Relaxed structures from a DFT study of these cases:
- AsH3 adsorbed on methylated amorphous SiO2 (a model of SiOCH), with 2.8 Si-CH3 and 1.4 OH per nm²
- the reaction AsH3 → AsH2* + H* (with the H going to the surface's O, opening one of the surface's Si-O bonds) on methylated amorphous SiO2 (a model of SiOCH), with 2.8 Si-CH3 and 1.4 OH per nm²
- the reaction O-H* + AsH3 → O-AsH2* + H2 on methylated amorphous SiO2 (a model of SiOCH), with 2.8 Si-CH3 and 1.4 OH per nm²

They can include metastable forms and reference structures, such as a clean host or a free molecule. Learned potentials proposed many of the starting structures, and made any amorphous part.

A slab (AsC4H23O56Si29), relaxed in r2SCAN+rVV10 with the first 34 atoms held:
113
Lattice="12.0481 0 0 -0.1842 12.0409 0 0 0 27.5" pbc="T T F"
H 6.495 8.504 6
H 1.397 2.37 6.221
H 5.891 4.253 6.189
H 11.44 11.547 6.236
O 0.269 11.59 6.618
O 0.771 2.226 6.933
O 8.161 3.645 7.092
H 10.634 4.226 7.212
Si 6.606 3.958 7.436
Si 6.571 8.685 7.449
Si 0.771 0.764 7.654
O 7.192 10.182 7.744
H 2.94 4.14 7.884
Si 9.444 3.98 8.027
O 5.941 2.668 8.148
O 7.549 7.546 8.092
O 5.076 8.57 8.086
O 2.237 0.405 8.21
O 6.488 5.182 8.481
O 9.145 0.083 8.704
O 11.695 0.874 8.784
O 9.067 5.368 8.81
O 3.884 10.753 8.875
O 9.703 2.679 8.951
Si 7.654 6.183 8.968
Si 7.948 10.878 9
Si 3.326 0.06 9.346
Si 10.2 1.178 9.301
Si 4.285 9.267 9.312
O 8.806 9.659 9.647
O 2.968 8.441 9.835
O 6.863 11.426 10.101
O 5.329 9.28 10.562
O 2.308 11.819 10.685
Si 3.016 4.298 9.331
O 3.013 5.892 9.469
O 4.472 1.164 9.663
Si 5.368 2.514 9.67
O 4.384 3.745 9.991
O 1.803 3.597 10.15
O 7.306 6.464 10.516
Si 2.849 7.024 10.58
O 6.537 2.627 10.809
O 10.326 1.087 10.903
Si 9.201 9.482 11.214
O 1.407 6.791 11.288
O 11.728 3.258 11.542
O 10.677 10.034 11.484
O 4.134 7.033 11.585
Si 1.298 3.316 11.665
O 9.019 7.968 11.719
Si 7.092 11.467 11.715
Si 10.467 2.33 11.93
O 9.041 3.154 11.873
Si 4.969 8.402 11.919
Si 7.578 2.412 12.037
Si 7.675 7.091 11.953
Si 2.004 0.293 12.13
O 7.934 0.847 12.059
O 8.173 10.35 12.097
O 1.97 1.93 12.217
O 0.315 11.835 12.336
O 6.408 7.965 12.517
O 1.687 4.575 12.644
O 5.861 11.269 12.744
Si 1.155 6.124 12.753
Si 11.428 10.611 12.791
O 3.976 9.25 12.868
O 8 5.963 13.036
O 0.267 9.358 13.291
O 2.738 11.621 13.26
O 10.764 1.818 13.419
O 11.696 6.123 13.356
O 7.067 2.756 13.538
H 9.214 3.887 13.743
O 1.927 7.175 13.739
O 10.405 11.252 13.889
Si 3.351 10.279 13.957
Si 1.128 8.48 14.35
Si 5.962 11.247 14.41
Si 10.312 0.709 14.514
O 9.162 4.274 14.627
Si 8.498 5.768 14.577
H 7.046 9.113 14.718
H 8.271 10.375 14.716
O 8.76 0.999 14.829
O 6.212 0.731 14.929
Si 7.372 1.864 14.91
H 2.703 3.219 14.904
Si 11.299 6.476 14.937
O 2.26 9.502 14.88
O 4.525 10.72 14.949
O 9.709 6.802 14.958
C 7.267 10.128 15.051
H 6.222 5.475 15.434
O 0.059 7.847 15.384
H 3.767 1.436 15.641
H 11.443 4.155 15.747
C 7.1 6.051 15.732
H 6.829 7.109 15.716
As 2.389 2.034 15.788
O 11.122 0.905 15.894
H 0.034 1.015 15.86
H 0.886 5.073 16.063
C 11.842 5.12 16.057
H 7.245 10.145 16.144
C 7.227 2.77 16.495
H 6.318 3.371 16.53
H 8.086 3.402 16.702
H 7.356 5.791 16.759
H 2.741 2.778 17.058
H 11.519 5.315 17.082
H 7.151 2.014 17.281

A slab (AsC4H23O56Si29), relaxed in r2SCAN+rVV10 with the first 34 atoms held:
113
Lattice="12.0481 0 0 -0.1842 12.0409 0 0 0 27.5" pbc="T T F"
H 6.495 8.504 6
H 1.397 2.37 6.221
H 5.891 4.253 6.189
H 11.44 11.547 6.236
O 0.269 11.59 6.618
O 0.771 2.226 6.933
O 8.161 3.645 7.092
H 10.634 4.226 7.212
Si 6.606 3.958 7.436
Si 6.571 8.685 7.449
Si 0.771 0.764 7.654
O 7.192 10.182 7.744
H 2.94 4.14 7.884
Si 9.444 3.98 8.027
O 5.941 2.668 8.148
O 7.549 7.546 8.092
O 5.076 8.57 8.086
O 2.237 0.405 8.21
O 6.488 5.182 8.481
O 9.145 0.083 8.704
O 11.695 0.874 8.784
O 9.067 5.368 8.81
O 3.884 10.753 8.875
O 9.703 2.679 8.951
Si 7.654 6.183 8.968
Si 7.948 10.878 9
Si 3.326 0.06 9.346
Si 10.2 1.178 9.301
Si 4.285 9.267 9.312
O 8.806 9.659 9.647
O 2.968 8.441 9.835
O 6.863 11.426 10.101
O 5.329 9.28 10.562
O 2.308 11.819 10.685
Si 3.017 4.3 9.33
O 3.017 5.895 9.467
O 4.473 1.164 9.663
Si 5.367 2.514 9.67
O 4.382 3.744 9.991
O 1.802 3.604 10.15
O 7.306 6.464 10.516
Si 2.85 7.023 10.58
O 6.535 2.627 10.81
O 10.325 1.088 10.904
Si 9.2 9.483 11.214
O 1.407 6.788 11.286
O 11.725 3.262 11.537
O 10.675 10.037 11.484
O 4.133 7.033 11.585
Si 1.295 3.32 11.663
O 9.019 7.969 11.719
Si 7.091 11.467 11.715
Si 10.466 2.333 11.928
O 9.039 3.154 11.873
Si 4.968 8.402 11.918
Si 7.577 2.411 12.039
Si 7.675 7.091 11.952
Si 2.003 0.295 12.129
O 7.934 0.846 12.06
O 8.17 10.349 12.098
O 1.966 1.931 12.209
O 0.315 11.835 12.337
O 6.408 7.964 12.517
O 1.684 4.575 12.646
O 5.86 11.269 12.743
Si 1.154 6.125 12.751
Si 11.426 10.614 12.793
O 3.974 9.253 12.864
O 8.003 5.963 13.035
O 0.263 9.36 13.294
O 2.737 11.627 13.264
O 10.767 1.823 13.417
O 11.693 6.128 13.351
O 7.065 2.755 13.539
H 9.214 3.884 13.743
O 1.926 7.178 13.736
O 10.405 11.257 13.89
Si 3.35 10.281 13.955
Si 1.126 8.481 14.349
Si 5.962 11.246 14.409
Si 10.316 0.716 14.514
O 9.163 4.271 14.626
Si 8.499 5.766 14.577
H 7.066 9.116 14.685
H 8.274 10.392 14.738
O 8.763 1.007 14.828
H 2.988 2.905 14.787
O 6.216 0.727 14.931
Si 7.372 1.864 14.912
Si 11.301 6.474 14.935
O 2.258 9.504 14.877
O 4.525 10.717 14.948
O 9.71 6.797 14.961
C 7.267 10.125 15.047
H 6.229 5.449 15.431
O 0.058 7.847 15.384
H 11.452 4.149 15.732
C 7.093 6.047 15.724
H 6.802 7.098 15.685
As 2.43 1.961 15.826
O 11.127 0.913 15.892
H 0.036 1.045 15.859
H 3.723 1.194 15.959
H 0.898 5.066 16.036
C 11.853 5.113 16.043
H 7.222 10.115 16.138
C 7.222 2.769 16.498
H 6.297 3.345 16.544
H 8.065 3.422 16.699
H 7.346 5.812 16.758
H 2.752 2.892 16.975
H 11.543 5.299 17.074
H 7.175 2.011 17.284

A slab (AsC4H23O56Si29), relaxed in r2SCAN+rVV10 with the first 34 atoms held:
113
Lattice="12.0481 0 0 -0.1842 12.0409 0 0 0 27.5" pbc="T T F"
H 6.495 8.504 6
H 1.397 2.37 6.221
H 5.891 4.253 6.189
H 11.44 11.547 6.236
O 0.269 11.59 6.618
O 0.771 2.226 6.933
O 8.161 3.645 7.092
H 10.634 4.226 7.212
Si 6.606 3.958 7.436
Si 6.571 8.685 7.449
Si 0.771 0.764 7.654
O 7.192 10.182 7.744
H 2.94 4.14 7.884
Si 9.444 3.98 8.027
O 5.941 2.668 8.148
O 7.549 7.546 8.092
O 5.076 8.57 8.086
O 2.237 0.405 8.21
O 6.488 5.182 8.481
O 9.145 0.083 8.704
O 11.695 0.874 8.784
O 9.067 5.368 8.81
O 3.884 10.753 8.875
O 9.703 2.679 8.951
Si 7.654 6.183 8.968
Si 7.948 10.878 9
Si 3.326 0.06 9.346
Si 10.2 1.178 9.301
Si 4.285 9.267 9.312
O 8.806 9.659 9.647
O 2.968 8.441 9.835
O 6.863 11.426 10.101
O 5.329 9.28 10.562
O 2.308 11.819 10.685
Si 3.016 4.3 9.33
O 3.018 5.894 9.467
O 4.473 1.163 9.662
Si 5.367 2.514 9.67
O 4.382 3.743 9.991
O 1.799 3.605 10.149
O 7.307 6.465 10.516
Si 2.851 7.023 10.579
O 6.536 2.627 10.809
O 10.326 1.088 10.903
Si 9.201 9.483 11.214
O 1.408 6.786 11.285
O 11.725 3.261 11.541
O 10.676 10.036 11.484
O 4.134 7.033 11.585
Si 1.296 3.319 11.664
O 9.019 7.969 11.72
Si 7.091 11.468 11.715
Si 10.466 2.332 11.93
O 9.039 3.155 11.873
Si 4.968 8.402 11.918
Si 7.577 2.412 12.038
Si 7.675 7.092 11.953
Si 2.004 0.295 12.13
O 7.933 0.847 12.059
O 8.172 10.35 12.097
O 1.967 1.931 12.209
O 0.316 11.835 12.338
O 6.408 7.966 12.518
O 1.685 4.574 12.647
O 5.861 11.269 12.743
Si 1.155 6.124 12.751
Si 11.427 10.612 12.792
O 3.974 9.253 12.865
O 8 5.964 13.037
O 0.264 9.358 13.293
O 2.739 11.628 13.264
O 10.764 1.819 13.418
O 11.695 6.126 13.351
O 7.064 2.756 13.537
H 9.213 3.886 13.743
O 1.927 7.176 13.737
O 10.404 11.254 13.89
Si 3.351 10.281 13.956
Si 1.127 8.48 14.349
Si 5.962 11.247 14.409
Si 10.311 0.711 14.514
O 9.159 4.271 14.627
Si 8.498 5.767 14.578
H 7.05 9.114 14.714
H 8.272 10.379 14.719
O 8.759 1.002 14.829
H 3.042 2.802 14.787
O 6.211 0.73 14.929
Si 7.369 1.865 14.91
Si 11.301 6.473 14.935
O 2.257 9.505 14.877
O 4.526 10.716 14.949
O 9.711 6.798 14.961
C 7.268 10.129 15.051
H 6.222 5.477 15.433
O 0.06 7.845 15.384
H 11.438 4.151 15.741
C 7.1 6.052 15.732
H 6.83 7.11 15.715
As 2.437 1.907 15.842
O 11.12 0.908 15.894
H 0.034 1.001 15.863
H 0.896 5.054 16.026
C 11.852 5.113 16.044
H 3.733 1.177 16.099
H 7.243 10.142 16.143
C 7.221 2.77 16.495
H 6.31 3.368 16.53
H 8.078 3.405 16.703
H 7.355 5.793 16.76
H 2.669 2.909 16.953
H 11.554 5.309 17.076
H 7.147 2.014 17.281

A slab (AsC4H23O56Si29), relaxed in r2SCAN+rVV10 with the first 34 atoms held:
113
Lattice="12.0481 0 0 -0.1842 12.0409 0 0 0 27.5" pbc="T T F"
H 6.495 8.504 6
H 1.397 2.37 6.221
H 5.891 4.253 6.189
H 11.44 11.547 6.236
O 0.269 11.59 6.618
O 0.771 2.226 6.933
O 8.161 3.645 7.092
H 10.634 4.226 7.212
Si 6.606 3.958 7.436
Si 6.571 8.685 7.449
Si 0.771 0.764 7.654
O 7.192 10.182 7.744
H 2.94 4.14 7.884
Si 9.444 3.98 8.027
O 5.941 2.668 8.148
O 7.549 7.546 8.092
O 5.076 8.57 8.086
O 2.237 0.405 8.21
O 6.488 5.182 8.481
O 9.145 0.083 8.704
O 11.695 0.874 8.784
O 9.067 5.368 8.81
O 3.884 10.753 8.875
O 9.703 2.679 8.951
Si 7.654 6.183 8.968
Si 7.948 10.878 9
Si 3.326 0.06 9.346
Si 10.2 1.178 9.301
Si 4.285 9.267 9.312
O 8.806 9.659 9.647
O 2.968 8.441 9.835
O 6.863 11.426 10.101
O 5.329 9.28 10.562
O 2.308 11.819 10.685
Si 3.016 4.301 9.33
O 3.017 5.895 9.466
O 4.473 1.163 9.663
Si 5.367 2.515 9.67
O 4.381 3.744 9.991
O 1.799 3.607 10.149
O 7.308 6.466 10.516
Si 2.851 7.023 10.58
O 6.537 2.629 10.808
O 10.326 1.087 10.904
Si 9.201 9.484 11.214
O 1.409 6.787 11.288
O 11.727 3.258 11.544
O 10.675 10.04 11.483
O 4.136 7.033 11.584
Si 1.298 3.32 11.664
O 9.02 7.971 11.72
Si 7.09 11.468 11.715
Si 10.468 2.329 11.932
O 9.041 3.152 11.876
Si 4.969 8.402 11.919
Si 7.576 2.413 12.038
Si 7.676 7.093 11.953
Si 2.007 0.296 12.129
O 7.931 0.848 12.06
O 8.173 10.352 12.098
O 1.971 1.931 12.205
O 0.318 11.837 12.341
O 6.409 7.966 12.517
O 1.685 4.574 12.648
O 5.86 11.269 12.744
Si 1.156 6.123 12.753
Si 11.43 10.612 12.79
O 3.974 9.25 12.866
O 8.004 5.964 13.034
O 0.266 9.356 13.288
O 2.741 11.624 13.26
O 10.767 1.813 13.421
O 11.695 6.128 13.353
O 7.063 2.76 13.536
H 9.211 3.886 13.736
O 1.928 7.176 13.739
O 10.412 11.25 13.896
Si 3.351 10.28 13.955
Si 1.128 8.48 14.348
Si 5.958 11.252 14.411
Si 10.304 0.707 14.513
O 9.166 4.272 14.621
Si 8.498 5.764 14.576
H 7.047 9.12 14.722
H 8.269 10.384 14.72
O 8.754 1.004 14.822
O 6.204 0.736 14.927
Si 7.364 1.868 14.909
H 1.605 2.132 14.906
Si 11.299 6.476 14.936
O 2.255 9.507 14.877
O 4.524 10.716 14.95
O 9.708 6.798 14.962
C 7.266 10.136 15.054
H 6.226 5.442 15.433
O 0.056 7.85 15.382
H 11.452 4.153 15.74
C 7.091 6.04 15.724
H 6.8 7.091 15.689
H 0.006 0.89 15.916
O 11.094 0.907 15.907
As 2.708 2.173 15.95
H 0.894 5.073 16.049
C 11.85 5.12 16.05
H 2.73 0.662 16.079
H 7.242 10.153 16.147
C 7.231 2.768 16.499
H 6.314 3.355 16.551
H 8.084 3.41 16.697
H 7.348 5.803 16.757
H 1.694 2.306 17.075
H 11.534 5.31 17.078
H 7.179 2.007 17.282

A slab (AsC4H23O56Si29), relaxed in r2SCAN+rVV10 with the first 34 atoms held:
113
Lattice="12.0481 0 0 -0.1842 12.0409 0 0 0 27.5" pbc="T T F"
H 6.495 8.504 6
H 1.397 2.37 6.221
H 5.891 4.253 6.189
H 11.44 11.547 6.236
O 0.269 11.59 6.618
O 0.771 2.226 6.933
O 8.161 3.645 7.092
H 10.634 4.226 7.212
Si 6.606 3.958 7.436
Si 6.571 8.685 7.449
Si 0.771 0.764 7.654
O 7.192 10.182 7.744
H 2.94 4.14 7.884
Si 9.444 3.98 8.027
O 5.941 2.668 8.148
O 7.549 7.546 8.092
O 5.076 8.57 8.086
O 2.237 0.405 8.21
O 6.488 5.182 8.481
O 9.145 0.083 8.704
O 11.695 0.874 8.784
O 9.067 5.368 8.81
O 3.884 10.753 8.875
O 9.703 2.679 8.951
Si 7.654 6.183 8.968
Si 7.948 10.878 9
Si 3.326 0.06 9.346
Si 10.2 1.178 9.301
Si 4.285 9.267 9.312
O 8.806 9.659 9.647
O 2.968 8.441 9.835
O 6.863 11.426 10.101
O 5.329 9.28 10.562
O 2.308 11.819 10.685
Si 3.017 4.3 9.33
O 3.017 5.895 9.467
O 4.472 1.164 9.663
Si 5.367 2.514 9.67
O 4.383 3.744 9.991
O 1.801 3.605 10.151
O 7.307 6.464 10.516
Si 2.85 7.023 10.58
O 6.535 2.626 10.811
O 10.326 1.088 10.903
Si 9.201 9.482 11.213
O 1.408 6.788 11.287
O 11.725 3.263 11.539
O 10.676 10.036 11.483
O 4.134 7.033 11.585
Si 1.296 3.319 11.665
O 9.02 7.968 11.719
Si 7.091 11.467 11.715
Si 10.466 2.333 11.928
O 9.039 3.155 11.872
Si 4.968 8.402 11.918
Si 7.577 2.411 12.039
Si 7.675 7.092 11.953
Si 2.004 0.295 12.13
O 7.935 0.846 12.059
O 8.172 10.349 12.097
O 1.966 1.93 12.209
O 0.317 11.832 12.339
O 6.408 7.966 12.517
O 1.685 4.573 12.649
O 5.861 11.271 12.743
Si 1.155 6.124 12.753
Si 11.427 10.611 12.792
O 3.973 9.253 12.864
O 8.001 5.964 13.036
O 0.263 9.356 13.293
O 2.741 11.628 13.263
O 10.766 1.82 13.416
O 11.695 6.127 13.353
O 7.067 2.754 13.539
H 9.212 3.886 13.742
O 1.928 7.175 13.739
O 10.404 11.254 13.889
Si 3.352 10.281 13.955
Si 1.128 8.48 14.35
Si 5.964 11.246 14.409
Si 10.316 0.713 14.513
O 9.16 4.273 14.626
Si 8.497 5.768 14.578
H 7.05 9.112 14.716
H 8.272 10.376 14.707
O 8.765 1.003 14.831
H 3.151 2.803 14.787
O 6.216 0.728 14.931
Si 7.374 1.863 14.912
Si 11.3 6.475 14.936
O 2.257 9.506 14.877
O 4.527 10.716 14.948
O 9.71 6.799 14.96
C 7.271 10.128 15.047
H 6.221 5.471 15.426
O 0.06 7.846 15.386
C 7.096 6.048 15.73
H 6.823 7.105 15.717
H 0.043 1.041 15.842
As 2.462 1.935 15.813
H 11.412 4.158 15.755
O 11.134 0.911 15.887
H 0.887 5.035 16.015
C 11.845 5.114 16.047
H 3.697 1.111 16.084
H 7.254 10.145 16.139
C 7.229 2.767 16.499
H 6.315 3.36 16.54
H 8.083 3.405 16.705
H 7.347 5.785 16.758
H 2.743 2.894 16.95
H 11.565 5.321 17.082
H 7.163 2.009 17.284

A slab (AsC4H23O56Si29), relaxed in r2SCAN+rVV10 with the first 34 atoms held:
113
Lattice="12.0481 0 0 -0.1842 12.0409 0 0 0 27.5" pbc="T T F"
H 6.495 8.504 6
H 1.397 2.37 6.221
H 5.891 4.253 6.189
H 11.44 11.547 6.236
O 0.269 11.59 6.618
O 0.771 2.226 6.933
O 8.161 3.645 7.092
H 10.634 4.226 7.212
Si 6.606 3.958 7.436
Si 6.571 8.685 7.449
Si 0.771 0.764 7.654
O 7.192 10.182 7.744
H 2.94 4.14 7.884
Si 9.444 3.98 8.027
O 5.941 2.668 8.148
O 7.549 7.546 8.092
O 5.076 8.57 8.086
O 2.237 0.405 8.21
O 6.488 5.182 8.481
O 9.145 0.083 8.704
O 11.695 0.874 8.784
O 9.067 5.368 8.81
O 3.884 10.753 8.875
O 9.703 2.679 8.951
Si 7.654 6.183 8.968
Si 7.948 10.878 9
Si 3.326 0.06 9.346
Si 10.2 1.178 9.301
Si 4.285 9.267 9.312
O 8.806 9.659 9.647
O 2.968 8.441 9.835
O 6.863 11.426 10.101
O 5.329 9.28 10.562
O 2.308 11.819 10.685
Si 3.015 4.299 9.331
O 3.015 5.894 9.467
O 4.473 1.163 9.663
Si 5.367 2.515 9.67
O 4.382 3.744 9.991
O 1.799 3.604 10.151
O 7.308 6.465 10.516
Si 2.851 7.023 10.58
O 6.536 2.629 10.81
O 10.325 1.086 10.903
Si 9.2 9.483 11.213
O 1.41 6.787 11.29
O 11.727 3.257 11.546
O 10.677 10.036 11.48
O 4.137 7.032 11.583
Si 1.298 3.318 11.666
O 9.02 7.97 11.72
Si 7.091 11.469 11.715
Si 10.467 2.329 11.931
O 9.041 3.154 11.874
Si 4.97 8.401 11.919
Si 7.577 2.414 12.039
Si 7.676 7.091 11.953
Si 2.006 0.295 12.13
O 7.933 0.849 12.061
O 8.174 10.353 12.098
O 1.97 1.93 12.209
O 0.315 11.837 12.336
O 6.41 7.966 12.517
O 1.687 4.573 12.649
O 5.861 11.273 12.745
Si 1.158 6.122 12.755
Si 11.434 10.608 12.785
O 3.978 9.248 12.87
O 8.003 5.962 13.034
O 0.276 9.356 13.281
O 2.737 11.617 13.258
O 10.761 1.809 13.418
O 11.698 6.126 13.355
O 7.067 2.761 13.539
H 9.218 3.889 13.739
O 1.931 7.172 13.743
O 10.416 11.243 13.894
Si 3.353 10.28 13.956
Si 1.132 8.479 14.346
Si 5.96 11.255 14.412
Si 10.307 0.699 14.509
O 9.17 4.275 14.623
Si 8.5 5.767 14.576
H 7.056 9.125 14.702
H 8.272 10.394 14.738
O 8.761 1.006 14.831
H 2.65 2.16 14.765
O 6.207 0.739 14.93
Si 7.37 1.87 14.913
Si 11.299 6.479 14.936
O 2.258 9.505 14.88
O 4.525 10.721 14.95
O 9.709 6.804 14.957
C 7.265 10.137 15.054
H 6.23 5.45 15.433
O 0.057 7.855 15.379
H 11.457 4.159 15.748
C 7.097 6.044 15.725
H 6.809 7.097 15.693
H 0.001 0.682 15.93
O 11.113 0.894 15.896
H 0.892 5.086 16.064
C 11.848 5.128 16.057
H 7.226 10.135 16.146
As 3.004 2.139 16.238
H 2.91 0.627 16.297
C 7.242 2.771 16.502
H 1.548 2.308 16.639
H 6.332 3.369 16.556
H 8.105 3.401 16.701
H 7.354 5.803 16.757
H 11.524 5.321 17.082
H 7.178 2.01 17.283

A slab (C4H20O56Si29), relaxed in r2SCAN+rVV10 with the first 34 atoms held:
109
Lattice="12.0481 0 0 -0.1842 12.0409 0 0 0 27.5" pbc="T T F"
H 6.495 8.504 6
H 1.397 2.37 6.221
H 5.891 4.253 6.189
H 11.44 11.547 6.236
O 0.269 11.59 6.618
O 0.771 2.226 6.933
O 8.161 3.645 7.092
H 10.634 4.226 7.212
Si 6.606 3.958 7.436
Si 6.571 8.685 7.449
Si 0.771 0.764 7.654
O 7.192 10.182 7.744
H 2.94 4.14 7.884
Si 9.444 3.98 8.027
O 5.941 2.668 8.148
O 7.549 7.546 8.092
O 5.076 8.57 8.086
O 2.237 0.405 8.21
O 6.488 5.182 8.481
O 9.145 0.083 8.704
O 11.695 0.874 8.784
O 9.067 5.368 8.81
O 3.884 10.753 8.875
O 9.703 2.679 8.951
Si 7.654 6.183 8.968
Si 7.948 10.878 9
Si 3.326 0.06 9.346
Si 10.2 1.178 9.301
Si 4.285 9.267 9.312
O 8.806 9.659 9.647
O 2.968 8.441 9.835
O 6.863 11.426 10.101
O 5.329 9.28 10.562
O 2.308 11.819 10.685
Si 3.015 4.297 9.332
O 3.009 5.891 9.472
O 4.473 1.164 9.663
Si 5.368 2.514 9.671
O 4.384 3.745 9.99
O 1.802 3.595 10.152
O 7.306 6.465 10.516
Si 2.849 7.024 10.582
O 6.538 2.626 10.811
O 10.325 1.084 10.903
Si 9.202 9.479 11.211
O 1.409 6.793 11.295
O 11.728 3.256 11.549
O 10.683 10.024 11.468
O 4.136 7.033 11.584
Si 1.299 3.316 11.669
O 9.018 7.968 11.72
Si 7.093 11.465 11.715
Si 10.47 2.325 11.933
O 9.044 3.15 11.877
Si 4.968 8.403 11.919
Si 7.579 2.411 12.04
Si 7.672 7.092 11.953
Si 2.007 0.296 12.131
O 7.933 0.845 12.065
O 8.182 10.354 12.096
O 1.966 1.929 12.218
O 0.318 11.83 12.331
O 6.408 7.968 12.518
O 1.688 4.575 12.644
O 5.865 11.261 12.744
Si 1.161 6.122 12.759
Si 11.441 10.596 12.771
O 3.971 9.25 12.867
O 7.996 5.963 13.035
O 0.284 9.347 13.27
O 2.736 11.623 13.264
O 10.767 1.798 13.418
O 11.701 6.127 13.362
O 7.073 2.757 13.541
H 9.213 3.894 13.738
O 1.937 7.171 13.748
O 10.416 11.223 13.881
Si 3.353 10.283 13.957
Si 1.136 8.478 14.344
Si 5.966 11.244 14.411
Si 10.318 0.68 14.501
O 9.17 4.281 14.622
Si 8.5 5.773 14.575
H 7.051 9.108 14.712
H 8.274 10.369 14.719
O 8.781 1.012 14.838
O 6.229 0.725 14.928
Si 7.381 1.864 14.912
Si 11.299 6.486 14.94
O 2.254 9.513 14.88
O 4.529 10.715 14.949
O 9.708 6.813 14.952
C 7.27 10.122 15.05
H 6.232 5.463 15.438
O 0.057 7.864 15.379
C 7.102 6.051 15.731
H 6.82 7.106 15.706
H 11.424 4.178 15.782
O 11.158 0.843 15.874
H 11.965 0.336 15.979
H 0.875 5.079 16.082
C 11.832 5.144 16.076
H 7.244 10.133 16.143
C 7.24 2.769 16.498
H 6.328 3.364 16.54
H 8.096 3.406 16.7
H 7.362 5.804 16.761
H 11.512 5.359 17.098
H 7.174 2.012 17.284

A slab (C4H20O56Si29), relaxed in r2SCAN+rVV10 with the first 34 atoms held:
109
Lattice="12.0481 0 0 -0.1842 12.0409 0 0 0 27.5" pbc="T T F"
H 6.495 8.504 6
H 1.397 2.37 6.221
H 5.891 4.253 6.189
H 11.44 11.547 6.236
O 0.269 11.59 6.618
O 0.771 2.226 6.933
O 8.161 3.645 7.092
H 10.634 4.226 7.212
Si 6.606 3.958 7.436
Si 6.571 8.685 7.449
Si 0.771 0.764 7.654
O 7.192 10.182 7.744
H 2.94 4.14 7.884
Si 9.444 3.98 8.027
O 5.941 2.668 8.148
O 7.549 7.546 8.092
O 5.076 8.57 8.086
O 2.237 0.405 8.21
O 6.488 5.182 8.481
O 9.145 0.083 8.704
O 11.695 0.874 8.784
O 9.067 5.368 8.81
O 3.884 10.753 8.875
O 9.703 2.679 8.951
Si 7.654 6.183 8.968
Si 7.948 10.878 9
Si 3.326 0.06 9.346
Si 10.2 1.178 9.301
Si 4.285 9.267 9.312
O 8.806 9.659 9.647
O 2.968 8.441 9.835
O 6.863 11.426 10.101
O 5.329 9.28 10.562
O 2.308 11.819 10.685
Si 3.014 4.297 9.331
O 3.009 5.892 9.47
O 4.473 1.164 9.663
Si 5.367 2.515 9.67
O 4.383 3.745 9.99
O 1.801 3.596 10.151
O 7.306 6.464 10.516
Si 2.848 7.024 10.581
O 6.537 2.628 10.81
O 10.325 1.086 10.903
Si 9.2 9.482 11.213
O 1.407 6.793 11.291
O 11.728 3.257 11.548
O 10.679 10.03 11.476
O 4.135 7.032 11.582
Si 1.299 3.316 11.667
O 9.017 7.969 11.72
Si 7.092 11.467 11.715
Si 10.468 2.327 11.932
O 9.043 3.152 11.876
Si 4.967 8.401 11.918
Si 7.578 2.412 12.039
Si 7.673 7.092 11.952
Si 2.007 0.295 12.131
O 7.933 0.847 12.062
O 8.178 10.354 12.098
O 1.968 1.929 12.216
O 0.317 11.832 12.333
O 6.407 7.966 12.517
O 1.689 4.575 12.642
O 5.862 11.266 12.742
Si 1.159 6.122 12.755
Si 11.438 10.601 12.779
O 3.972 9.25 12.865
O 7.999 5.964 13.035
O 0.28 9.35 13.277
O 2.734 11.62 13.265
O 10.766 1.803 13.418
O 11.7 6.126 13.359
O 7.068 2.76 13.538
H 9.213 3.891 13.74
O 1.935 7.17 13.744
O 10.421 11.233 13.893
Si 3.353 10.281 13.956
Si 1.135 8.476 14.345
Si 5.963 11.248 14.41
Si 10.312 0.691 14.504
O 9.166 4.278 14.625
Si 8.5 5.772 14.576
H 7.064 9.118 14.685
H 8.276 10.389 14.738
O 8.772 1.018 14.831
O 6.223 0.729 14.928
Si 7.374 1.869 14.911
Si 11.3 6.481 14.939
O 2.257 9.507 14.88
O 4.529 10.714 14.948
O 9.71 6.808 14.953
C 7.268 10.126 15.047
H 6.231 5.464 15.439
O 0.058 7.858 15.379
C 7.099 6.055 15.73
H 6.815 7.108 15.695
H 11.443 4.165 15.761
O 11.13 0.871 15.889
H 11.968 0.418 15.992
H 0.879 5.081 16.088
C 11.835 5.133 16.069
H 7.223 10.115 16.139
C 7.233 2.773 16.499
H 6.319 3.366 16.544
H 8.087 3.412 16.701
H 7.357 5.815 16.762
H 11.501 5.332 17.089
H 7.172 2.015 17.283
